Relaxed structures from a DFT study of these cases:
- a Ga vacancy with added H near the interface of amorphous Al2O3 on amorphous InGa3Zn2O8
- a Ga vacancy near the interface of amorphous Al2O3 on amorphous InGa3Zn2O8

They can include metastable forms and reference structures, such as a clean host or a free molecule. Learned potentials proposed many of the starting structures, and made any amorphous part.

A periodic cell (Al52Ga29HIn10O158Zn20, charge +1, net moment 1 μB), relaxed in HSE06:
270
Lattice="11 0 0 0 11 0 0 0 25.3497" pbc="T T T"
Ga 8.374 3.879 0.164
O 7.836 9.366 0.211
O 0.284 9.875 0.241
In 2.559 3.894 0.41
Zn 7.476 0.321 0.683
Zn 3.606 0.647 0.683
O 5.603 7.182 0.685
Ga 9.573 9.078 0.873
Ga 5.562 5.253 1.017
Ga 3.471 7.325 1.017
O 8.935 5.431 1.104
O 3.701 5.453 1.146
O 5.809 3.215 1.22
In 10.96 6.172 1.194
O 1.519 7.687 1.17
O 9.049 2.773 1.495
Zn 10.995 2.853 1.577
O 0.384 0.965 1.685
O 3.004 2.286 1.688
O 3.305 10.07 1.756
Zn 1.453 9.646 1.85
O 8.966 10.519 2.104
O 6.289 0.406 2.248
O 0.727 4.469 2.306
O 9.844 7.78 2.262
Ga 6.04 2.158 2.664
Zn 8.247 6.379 2.676
O 3.93 7.764 2.837
O 5.974 5.561 2.878
Ga 10.298 0.359 3.041
Zn 8.807 3.589 3.156
O 7.261 7.948 3.186
In 7.273 9.971 3.427
Ga 2.848 2.011 3.474
O 0.363 9.816 3.54
Ga 3.845 9.808 3.481
Ga 5.606 7.336 3.559
O 4.655 2.615 3.92
O 0.887 6.733 3.901
Ga 10.643 8.076 3.908
O 7.304 2.552 3.955
Zn 4.74 4.662 4.005
Ga 1.186 4.821 4.047
O 8.839 5.181 4.148
O 2.925 0.338 4.15
O 9.964 1.781 4.197
Zn 2.734 7.113 4.361
O 5.422 9.551 4.377
O 1.699 2.912 4.554
O 3.009 5.185 4.645
O 8.545 10.65 4.935
O 2.936 8.886 5.085
Zn 1.581 10.33 5.054
Ga 8.267 1.482 5.162
O 5.127 7.114 5.386
Ga 5.459 2.513 5.629
O 9.918 8.011 5.569
Zn 10.818 2.735 5.713
O 5.966 4.315 5.781
O 0.393 4.655 5.764
In 8.001 4.755 5.962
O 6.592 1.151 6.071
Ga 4.562 8.779 6.086
O 8.794 2.775 6.466
In 2.352 3.913 6.497
Zn 10.633 6.326 6.488
O 0.485 10.352 6.585
In 9.013 9.538 6.658
O 4.027 2.539 6.783
Zn 4.89 5.777 6.779
O 4.514 10.412 7.013
O 0.973 2.385 7.343
O 7.015 9.157 7.267
O 9.009 5.753 7.397
O 1.149 7.135 7.385
Ga 6.272 10.846 7.39
Zn 1.591 0.544 7.693
O 3.332 5.186 7.715
Ga 0.766 8.838 7.661
O 4.168 8.066 7.983
O 8.758 0.206 8.053
O 5.986 6.01 8.353
Ga 4.436 2.012 8.481
In 8.092 2.171 8.466
O 10.059 8.914 8.465
Zn 2.646 6.756 8.611
O 6.121 1.249 8.67
O 1.973 9.66 8.735
Ga 3.845 9.831 8.744
O 3.185 0.789 8.921
In 6.227 7.966 8.944
Ga 0.381 2.656 9.099
Zn 8.937 5.053 9.178
O 7.317 3.881 9.329
O 9.707 3.182 9.475
O 0.207 0.83 9.616
Ga 5.738 4.692 9.551
O 1.56 3.868 9.747
O 5.503 9.817 9.664
Ga 9.588 10.882 9.722
O 4.487 3.326 9.79
Ga 9.598 7.917 9.922
O 7.848 7.471 10.153
Zn 1.831 0.01 10.318
O 10.09 6.204 10.431
O 8.253 0.99 10.548
O 1.954 6.984 10.518
Zn 6.326 0.336 10.586
Ga 2.939 3.24 10.829
O 5.262 6.97 11.047
O 9.943 9.484 10.985
O 5.437 5.693 11.235
O 2.985 9.759 11.202
In 0.895 5.308 11.263
O 2.342 1.62 11.467
In 9.165 2.581 11.658
Zn 8.416 6.339 11.781
Ga 2.23 8.239 11.824
O 5.292 1.049 12.076
O 10.982 3.485 12.094
O 2.905 4.527 12.078
O 8.251 4.494 12.142
Zn 3.628 0.152 12.428
H 4.359 7.479 12.424
O 10.253 0.987 12.845
Ga 1.027 1.524 12.807
Ga 10.025 9.233 12.835
O 3.598 7.638 13.014
O 8.601 7.919 12.982
O 0.713 8.345 13.023
Zn 4.311 4.637 13.269
O 0.448 5.69 13.32
Ga 6.135 1.926 13.414
O 1.964 0.024 13.476
O 7.992 2.153 13.589
O 5.986 3.765 13.592
Al 7.85 4.092 13.808
Al 0.129 4.052 13.868
O 6.715 10.23 13.9
O 1.302 2.745 14.078
Ga 7.312 8.567 14.117
Al 0.687 7.077 14.312
O 9.702 10.011 14.48
Ga 9.444 0.973 14.62
O 9.513 3.988 14.62
O 7.551 5.662 14.722
O 4.278 5.75 14.924
Al 3.812 7.565 14.854
O 5.846 7.656 14.996
O 5.522 1.474 15.141
O 3.425 9.35 15.122
Al 2.068 10.516 15.124
O 2.154 6.818 15.191
Al 6.488 0.009 15.436
O 10.35 7.329 15.431
O 3.26 3.48 15.575
Al 5.939 5.803 15.561
Al 1.581 2.562 15.824
Al 2.579 5.135 15.794
Al 8.793 6.489 15.759
O 10.55 1.898 15.93
O 0.827 4.327 15.866
O 8.191 8.274 15.918
O 8.116 0.434 15.972
O 2.369 0.977 16.048
Al 10.042 9.052 16.01
O 0.759 9.694 16.024
Al 4.772 2.802 16.152
Al 9.875 3.564 16.39
O 5.885 4.18 16.438
O 5.781 9.837 16.524
Al 6.538 8.212 16.779
Al 4.118 9.424 16.751
O 9.046 5.19 16.931
O 8.163 2.903 17.008
O 4.173 7.685 16.971
O 6.783 6.409 17.125
Al 7.378 4.436 17.372
Al 8.079 1.257 17.538
O 2.667 5.361 17.546
O 4.426 2.004 17.659
O 2.985 10.244 17.678
O 1.652 2.598 17.768
Al 1.254 9.677 17.752
Al 2.805 1.082 17.91
O 10.246 9.155 18.013
Al 2.965 7.008 18.112
O 10.436 3.506 18.192
O 1.503 8.003 18.192
O 6.636 0.625 18.327
Al 1.306 4.376 18.296
O 9.478 0.865 18.52
Al 0.043 1.84 18.521
O 6.951 8.544 18.461
O 0.988 0.237 18.573
O 0.235 5.764 18.552
Al 9.584 5.087 18.926
Al 7.363 6.842 18.943
Al 10.87 7.457 18.921
O 9.112 6.901 19.028
O 7.599 4.842 19.077
Al 5.251 1.584 19.201
Al 9.579 10.282 19.324
Al 6.484 10.073 19.415
O 4.816 9.38 19.613
O 3.515 0.976 19.656
O 3.568 6.824 19.737
O 1.999 4.28 20.027
O 6.082 2.935 20.12
O 6.058 6.466 20.088
O 0.596 1.92 20.237
O 8.091 10.109 20.204
Al 1.095 0.174 20.467
Al 6.234 4.723 20.532
O 5.824 0.484 20.614
O 9.885 4.731 20.647
O 0.296 7.52 20.638
Al 5.007 7.865 20.617
O 2.218 9.772 20.574
O 10.565 10.315 20.747
Al 3.892 10.504 20.656
Al 3.05 5.524 20.791
Al 1.43 3.067 21.209
O 4.462 4.609 21.373
Al 6.676 1.838 21.474
Al 0.151 5.846 21.509
Al 1.835 8.173 21.507
O 6.361 8.658 21.531
O 1.906 6.279 21.891
O 3.695 8.217 21.863
Al 7.727 9.607 21.871
O 8.352 2.361 21.951
O 7.283 4.89 22.025
Al 8.975 4.238 22.119
O 2.78 2.46 22.236
O 1.107 0.407 22.265
O 0.535 4.022 22.353
O 4.024 10.957 22.464
Al 4.226 3.394 22.647
Al 10.734 10.174 22.571
O 9.873 6.042 22.732
O 9.201 9.062 22.696
O 7.215 0.119 22.837
O 5.713 2.458 22.834
Al 2.582 0.831 23.026
O 0.922 8.825 23.015
Al 8.549 1.384 23.444
Al 6.654 5.764 23.444
O 5.098 6.415 23.378
Al 9.329 7.474 23.516
Al 4.286 7.919 23.471
Al 5.48 10.827 23.506
O 10.04 0.476 23.848
O 9.36 3.754 23.897
Al 0.127 3.954 24.027
O 7.662 7.116 24.015
O 5.465 9.156 24.104
O 4.114 3.472 24.409
O 2.977 8.012 24.645
O 2.192 0.521 24.68
O 7.586 1.935 24.84
Al 5.771 2.617 24.765
O 6.689 4.58 24.822
Al 1.147 8.37 24.758
O 5.215 0.86 24.92
O 0.621 2.57 25.006
O 0.987 5.131 24.997
O 10.348 7.691 24.953
Al 6.639 8.19 25.027
Al 0.471 0.726 25.174

A periodic cell (Al52Ga29HIn10O158Zn20, charge +1, net moment 1 μB), relaxed in HSE06:
270
Lattice="11 0 0 0 11 0 0 0 25.3497" pbc="T T T"
Ga 8.379 3.883 0.171
O 7.844 9.363 0.221
O 0.29 9.881 0.249
In 2.566 3.894 0.401
Zn 7.483 0.319 0.677
Zn 3.612 0.653 0.678
O 5.617 7.18 0.703
Ga 9.581 9.079 0.881
Ga 5.566 5.247 1.007
Ga 3.471 7.325 1.015
O 8.944 5.436 1.107
O 3.704 5.454 1.145
O 5.812 3.209 1.218
In 10.967 6.175 1.194
O 1.523 7.692 1.176
O 9.048 2.778 1.505
Zn 10.996 2.861 1.582
O 0.386 0.971 1.696
O 3.003 2.292 1.684
O 3.309 10.076 1.749
Zn 1.456 9.657 1.858
O 8.977 10.521 2.113
O 6.294 0.401 2.238
O 0.724 4.477 2.317
O 9.856 7.783 2.274
Ga 6.043 2.149 2.66
Zn 8.265 6.379 2.682
O 3.938 7.77 2.828
O 5.978 5.542 2.871
Ga 10.302 0.367 3.056
Zn 8.806 3.576 3.175
O 7.269 7.945 3.188
In 7.282 9.971 3.42
Ga 2.842 2.017 3.469
Ga 5.613 7.315 3.52
Ga 3.854 9.818 3.47
O 0.374 9.827 3.557
O 4.654 2.601 3.916
O 0.905 6.741 3.916
Ga 10.663 8.084 3.915
O 7.298 2.534 3.965
Zn 4.744 4.643 3.999
O 2.928 0.344 4.14
Ga 1.193 4.829 4.054
O 9.962 1.789 4.219
O 8.83 5.175 4.159
Zn 2.756 7.12 4.361
O 5.431 9.588 4.372
O 1.701 2.918 4.56
O 3.021 5.187 4.656
O 8.555 10.65 4.934
O 2.956 8.895 5.078
Zn 1.606 10.339 5.068
Ga 8.26 1.478 5.183
O 5.136 7.127 5.35
Ga 5.452 2.486 5.628
O 9.945 8.02 5.583
Zn 10.804 2.756 5.736
O 5.944 4.296 5.769
O 0.403 4.663 5.773
In 7.967 4.761 5.965
O 6.596 1.146 6.107
Ga 4.606 8.809 6.051
O 8.783 2.783 6.485
In 2.357 3.912 6.497
Zn 10.627 6.322 6.5
In 8.988 9.525 6.65
O 0.538 10.361 6.618
Zn 4.864 5.801 6.731
O 4.008 2.518 6.773
O 4.519 10.428 7.01
O 6.987 9.138 7.213
O 0.962 2.417 7.381
O 8.994 5.753 7.391
O 1.135 7.119 7.425
Ga 6.282 10.841 7.455
Zn 1.563 0.567 7.741
O 3.358 5.169 7.733
Ga 0.773 8.833 7.673
O 4.179 8.051 7.947
O 8.686 0.19 8.057
O 6.053 5.977 8.25
Ga 4.401 1.975 8.466
In 8.065 2.18 8.478
O 10.051 8.944 8.452
Zn 2.64 6.729 8.634
O 6.096 1.279 8.692
Ga 3.844 9.815 8.712
O 1.986 9.567 8.81
O 3.148 0.761 8.939
In 6.212 7.952 8.877
Ga 0.359 2.643 9.138
Zn 8.869 5.059 9.169
O 7.271 3.872 9.382
Ga 5.673 4.687 9.449
O 9.686 3.195 9.487
O 0.198 0.795 9.596
O 5.523 9.855 9.596
Ga 9.554 10.89 9.725
O 4.429 3.317 9.77
O 1.546 3.852 9.829
Ga 9.571 7.965 9.91
O 7.813 7.547 10.137
O 10.04 6.241 10.364
Zn 1.783 10.846 10.366
O 8.228 0.997 10.542
Zn 6.278 0.362 10.633
O 2.028 6.811 10.569
Ga 2.922 3.113 10.816
O 5.137 7.056 10.791
O 5.223 5.781 11.043
O 9.959 9.498 10.995
In 0.717 5.304 11.224
O 2.993 9.658 11.301
O 2.236 1.535 11.439
In 9.068 2.616 11.682
Zn 8.321 6.433 11.744
Ga 2.44 8.033 11.906
O 5.164 1.151 12.046
O 10.931 3.48 12.1
O 8.275 4.615 12.11
O 3.006 4.157 12.342
Zn 3.586 0.107 12.456
Ga 0.959 1.501 12.813
Ga 10.075 9.157 12.847
O 10.171 1.058 12.918
Zn 4.414 5.36 13.041
O 8.601 7.934 12.976
O 0.742 8.274 13.024
H 2.565 3.652 13.07
O 3.611 7.252 13.072
Ga 5.941 2.217 13.311
O 0.534 5.641 13.321
O 7.793 2.32 13.414
O 1.882 0.019 13.487
O 5.894 4.064 13.516
Al 7.815 4.175 13.753
O 6.722 10.223 13.798
Al 0.101 4.04 13.894
O 1.391 2.789 14.009
Ga 7.293 8.567 14.103
Al 0.705 7.04 14.332
O 9.771 9.978 14.491
O 9.482 3.926 14.6
Ga 9.542 0.891 14.691
O 7.578 5.695 14.731
Al 3.774 7.532 14.833
O 5.489 1.563 15.039
O 5.855 7.648 14.988
O 4.255 5.757 15.086
O 3.411 9.334 15.067
Al 2.045 10.498 15.124
Al 6.471 0.08 15.279
O 2.116 6.821 15.305
O 10.338 7.295 15.432
O 3.227 3.475 15.637
Al 5.952 5.78 15.557
Al 1.594 2.561 15.818
O 0.788 4.3 15.838
Al 2.609 5.144 15.84
Al 8.755 6.516 15.818
O 8.096 0.5 15.881
O 10.625 1.889 15.919
O 8.194 8.311 15.916
O 2.371 0.968 16.027
Al 10.064 9.008 16.024
Al 4.764 2.821 16.145
O 0.77 9.673 16.051
Al 9.902 3.57 16.383
O 5.923 4.159 16.437
O 5.794 9.902 16.419
Al 6.503 8.24 16.743
Al 4.138 9.46 16.684
O 9.065 5.176 16.933
O 8.207 2.887 17.019
O 4.232 7.745 17.015
O 6.831 6.422 17.102
Al 7.408 4.409 17.372
Al 8.081 1.237 17.506
O 4.45 1.986 17.64
O 2.669 5.363 17.591
O 3.013 10.248 17.653
O 1.665 2.592 17.773
Al 1.288 9.668 17.767
Al 2.822 1.082 17.9
O 10.261 9.132 18.023
Al 3.004 7.026 18.119
O 10.454 3.498 18.197
O 1.529 8 18.218
O 6.652 0.62 18.316
Al 1.316 4.368 18.333
O 6.938 8.569 18.424
O 9.492 0.827 18.472
Al 0.056 1.828 18.515
O 1.009 0.23 18.576
O 0.24 5.758 18.567
Al 9.586 5.086 18.926
Al 7.365 6.863 18.91
Al 10.884 7.453 18.926
O 9.115 6.906 19.011
O 7.609 4.839 19.071
Al 5.266 1.586 19.192
Al 9.581 10.261 19.32
Al 6.494 10.086 19.395
O 3.535 0.976 19.648
O 4.84 9.386 19.645
O 3.587 6.828 19.752
O 2.008 4.271 20.049
O 6.087 2.947 20.11
O 6.077 6.479 20.071
O 0.597 1.915 20.236
O 8.091 10.08 20.201
Al 1.098 0.171 20.467
Al 6.252 4.736 20.519
O 5.851 0.498 20.608
O 9.886 4.737 20.649
O 0.296 7.524 20.646
Al 5.021 7.865 20.633
O 2.226 9.773 20.574
O 10.564 10.32 20.746
Al 3.898 10.509 20.657
Al 3.059 5.525 20.797
Al 1.429 3.057 21.22
O 4.476 4.618 21.375
Al 6.684 1.857 21.465
Al 0.153 5.849 21.509
Al 1.842 8.172 21.511
O 6.366 8.627 21.584
O 1.908 6.277 21.893
O 3.697 8.215 21.874
Al 7.729 9.594 21.876
O 8.359 2.362 21.954
O 7.29 4.896 22.023
Al 8.983 4.242 22.124
O 2.788 2.459 22.24
O 1.114 0.408 22.264
O 0.529 4.013 22.358
O 4.035 10.959 22.462
Al 4.236 3.398 22.643
Al 10.738 10.175 22.572
O 9.883 6.042 22.74
O 9.21 9.061 22.699
O 7.224 0.107 22.845
O 5.723 2.463 22.831
Al 2.591 0.83 23.027
O 0.93 8.83 23.019
Al 8.549 1.374 23.441
Al 6.661 5.767 23.444
O 5.103 6.414 23.402
Al 9.335 7.475 23.521
Al 4.295 7.921 23.478
Al 5.49 10.822 23.506
O 10.046 0.476 23.85
O 9.36 3.763 23.905
Al 0.126 3.957 24.033
O 7.67 7.114 24.024
O 5.464 9.158 24.127
O 4.124 3.476 24.405
O 2.981 8.012 24.648
O 2.193 0.526 24.68
O 7.594 1.932 24.84
Al 5.78 2.616 24.761
O 6.696 4.578 24.822
Al 1.152 8.377 24.762
O 5.218 0.864 24.914
O 0.619 2.574 25.013
O 0.993 5.132 24.999
O 10.355 7.696 24.959
Al 6.646 8.187 25.035
Al 0.473 0.731 25.179

A periodic cell (Al52Ga29HIn10O158Zn20), relaxed in HSE06:
270
Lattice="11 0 0 0 11 0 0 0 25.3497" pbc="T T T"
Ga 8.379 3.875 0.167
O 7.854 9.354 0.226
O 0.297 9.873 0.252
In 2.564 3.894 0.406
Zn 7.509 0.315 0.677
Zn 3.612 0.638 0.682
O 5.619 7.176 0.703
Ga 9.59 9.069 0.889
Ga 5.568 5.247 1.014
Ga 3.472 7.325 1.036
O 8.944 5.435 1.085
O 3.708 5.452 1.145
O 5.811 3.199 1.222
In 10.964 6.167 1.184
O 1.521 7.683 1.181
O 9.052 2.767 1.495
Zn 0 2.852 1.582
O 0.387 0.963 1.701
O 3.008 2.285 1.678
O 3.322 10.054 1.748
Zn 1.466 9.651 1.863
O 8.994 10.514 2.112
O 6.308 0.378 2.225
O 0.731 4.475 2.303
O 9.867 7.771 2.278
Ga 6.051 2.123 2.654
Zn 8.265 6.356 2.675
O 3.948 7.763 2.846
O 5.989 5.54 2.872
Ga 10.314 0.353 3.076
Zn 8.826 3.517 3.192
O 7.28 7.93 3.187
In 7.304 9.959 3.423
Ga 2.857 2.001 3.463
Ga 5.624 7.311 3.549
Ga 3.869 9.79 3.477
O 0.394 9.819 3.562
O 4.671 2.57 3.917
O 0.942 6.751 3.926
Ga 10.683 8.075 3.917
O 7.31 2.483 3.961
Zn 4.768 4.609 3.992
Ga 1.206 4.838 4.036
O 2.943 0.327 4.123
O 8.844 5.145 4.129
O 9.967 1.792 4.217
Zn 2.792 7.115 4.439
O 5.459 9.579 4.365
O 1.704 2.901 4.539
O 3.037 5.168 4.603
O 8.607 10.63 4.92
O 3.01 8.904 5.109
Zn 1.639 10.326 5.082
Ga 8.266 1.445 5.206
O 5.146 7.125 5.374
Ga 5.485 2.434 5.63
O 9.944 8.005 5.571
O 5.986 4.257 5.739
O 0.409 4.659 5.748
Zn 10.809 2.751 5.75
In 8.001 4.758 5.947
O 6.629 1.107 6.134
Ga 4.691 8.85 6.089
In 2.367 3.871 6.444
O 8.803 2.775 6.48
Zn 10.668 6.328 6.508
In 8.969 9.484 6.649
O 0.558 10.402 6.613
Zn 4.928 5.729 6.714
O 4.03 2.517 6.758
O 4.574 10.474 7.041
O 6.967 9.08 7.134
O 0.99 2.41 7.378
O 9.022 5.748 7.362
O 1.183 7.191 7.355
O 3.35 5.164 7.613
Ga 6.357 10.83 7.598
Ga 0.79 8.885 7.683
Zn 1.633 0.578 7.752
O 4.22 8.113 7.986
O 8.578 0.166 8.073
O 6.043 5.928 8.261
Ga 4.441 2.089 8.479
In 8.094 2.256 8.483
Zn 2.719 6.735 8.495
O 10.073 8.986 8.46
O 6.137 1.423 8.698
O 2.015 9.659 8.791
Ga 3.914 9.883 8.761
In 6.255 7.916 8.852
O 3.22 0.837 8.976
Ga 0.417 2.65 9.155
Zn 8.945 5.148 9.192
O 9.742 3.221 9.425
O 5.752 9.973 9.442
O 7.372 3.935 9.532
O 0.217 0.791 9.612
Ga 5.781 4.779 9.632
Ga 9.553 10.897 9.711
O 4.481 3.414 9.808
O 1.621 3.851 9.824
Ga 9.64 7.948 9.929
O 7.915 7.366 9.988
O 10.285 6.272 10.188
O 2.316 6.761 10.439
Zn 1.867 10.859 10.381
O 8.274 1.074 10.533
Zn 6.347 0.467 10.6
O 5.171 7.258 10.69
Ga 2.972 3.123 10.834
O 9.799 9.509 10.991
O 3.382 9.664 11.059
In 0.871 5.431 11.191
O 5.612 5.962 11.174
Ga 3.435 7.847 11.4
O 2.289 1.534 11.462
In 9.103 2.699 11.616
Zn 7.87 6.439 11.715
O 5.252 1.179 12.043
O 10.959 3.566 11.969
O 8.341 4.664 12.168
O 3.083 4.19 12.347
Zn 3.697 0.081 12.422
O 10.227 1.142 12.893
Ga 1.028 1.471 12.859
O 8.342 7.95 12.92
Ga 9.883 9.125 12.851
Zn 4.585 5.334 13.007
O 3.823 7.22 13.035
H 2.631 3.734 13.09
O 0.474 8.341 13.105
O 0.616 5.652 13.302
Ga 6.037 2.166 13.363
O 2.001 10.989 13.434
O 7.912 2.29 13.52
O 5.984 4.008 13.5
Al 0.042 4.059 13.69
Al 7.862 4.199 13.795
O 6.563 10.259 13.864
O 1.317 2.853 14.024
Ga 7.174 8.609 14.146
Al 0.653 7.096 14.29
O 9.585 10.046 14.458
Ga 9.411 0.997 14.618
O 9.543 4.033 14.606
O 7.532 5.686 14.789
Al 3.767 7.508 14.78
O 5.471 1.588 15.069
O 4.248 5.738 15.085
O 5.795 7.657 15.056
O 3.381 9.287 15.081
Al 2.022 10.465 15.092
O 2.107 6.821 15.232
Al 6.407 0.092 15.371
O 10.286 7.303 15.444
O 3.193 3.473 15.636
Al 5.916 5.797 15.63
Al 1.543 2.566 15.834
Al 2.598 5.159 15.843
Al 8.72 6.534 15.85
O 8.037 0.516 15.913
O 10.562 1.921 15.883
O 8.13 8.326 15.93
Al 9.984 9.045 15.945
O 2.315 0.957 15.987
O 0.694 9.697 16.004
O 0.826 4.299 16.11
Al 4.727 2.838 16.166
Al 9.926 3.604 16.393
O 5.882 4.17 16.491
O 5.734 9.912 16.494
Al 4.084 9.432 16.702
Al 6.436 8.241 16.802
O 8.19 2.906 17.003
O 9.046 5.189 16.961
O 6.814 6.429 17.149
O 4.261 7.747 17.103
Al 7.394 4.414 17.392
Al 8.068 1.263 17.518
O 4.411 1.967 17.64
O 2.701 5.393 17.594
O 2.939 10.241 17.628
Al 1.198 9.665 17.733
O 1.637 2.537 17.797
Al 2.782 1.061 17.893
O 10.243 9.139 18.033
Al 2.993 7.041 18.148
O 10.417 3.487 18.229
Al 1.27 4.38 18.195
O 1.507 8.007 18.197
O 6.636 0.641 18.335
O 9.466 0.84 18.495
O 6.933 8.575 18.462
O 0.96 0.206 18.596
Al 0.035 1.829 18.551
O 0.217 5.767 18.555
Al 9.577 5.085 18.936
Al 7.355 6.868 18.942
Al 10.868 7.457 18.921
O 9.1 6.907 19.047
O 7.592 4.835 19.095
Al 5.234 1.582 19.195
Al 9.569 10.268 19.329
Al 6.479 10.098 19.41
O 3.51 0.955 19.647
O 4.827 9.388 19.661
O 3.557 6.849 19.786
O 1.976 4.276 20.002
O 6.059 2.945 20.111
O 6.054 6.478 20.088
O 8.078 10.097 20.218
O 0.578 1.894 20.265
Al 1.081 0.151 20.478
Al 6.233 4.734 20.523
O 5.828 0.5 20.621
O 0.299 7.513 20.643
Al 5.004 7.866 20.65
O 2.214 9.76 20.591
O 9.874 4.734 20.658
Al 3.879 10.502 20.67
Al 3.028 5.506 20.775
O 10.545 10.307 20.765
Al 1.426 3.069 21.188
O 4.453 4.613 21.369
Al 6.667 1.861 21.462
Al 0.149 5.84 21.506
Al 1.841 8.156 21.515
O 6.359 8.624 21.595
O 1.903 6.263 21.899
O 3.692 8.223 21.898
Al 7.722 9.591 21.884
O 8.344 2.356 21.952
O 7.276 4.89 22.028
Al 8.97 4.237 22.124
O 2.776 2.456 22.228
O 1.106 0.384 22.281
O 0.533 4.008 22.35
O 4.025 10.96 22.472
Al 4.22 3.397 22.641
Al 10.732 10.159 22.583
O 9.881 6.036 22.745
O 9.201 9.051 22.71
O 5.713 2.468 22.832
O 7.217 0.099 22.856
Al 2.579 0.832 23.029
O 0.921 8.808 23.026
Al 8.541 1.368 23.439
Al 6.655 5.761 23.45
O 5.096 6.406 23.406
Al 9.334 7.466 23.527
Al 4.294 7.915 23.493
Al 5.483 10.817 23.511
O 10.035 0.467 23.86
O 9.358 3.752 23.898
Al 0.127 3.948 24.022
O 7.667 7.106 24.029
O 5.465 9.155 24.137
O 4.113 3.472 24.405
O 2.191 0.527 24.686
O 2.983 8.009 24.664
O 7.588 1.929 24.838
Al 5.771 2.614 24.762
O 6.691 4.571 24.826
Al 1.156 8.367 24.767
O 5.209 0.863 24.913
O 0.612 2.567 25.011
O 0.992 5.124 24.99
O 10.355 7.689 24.964
Al 6.65 8.184 25.042
Al 0.47 0.724 25.183
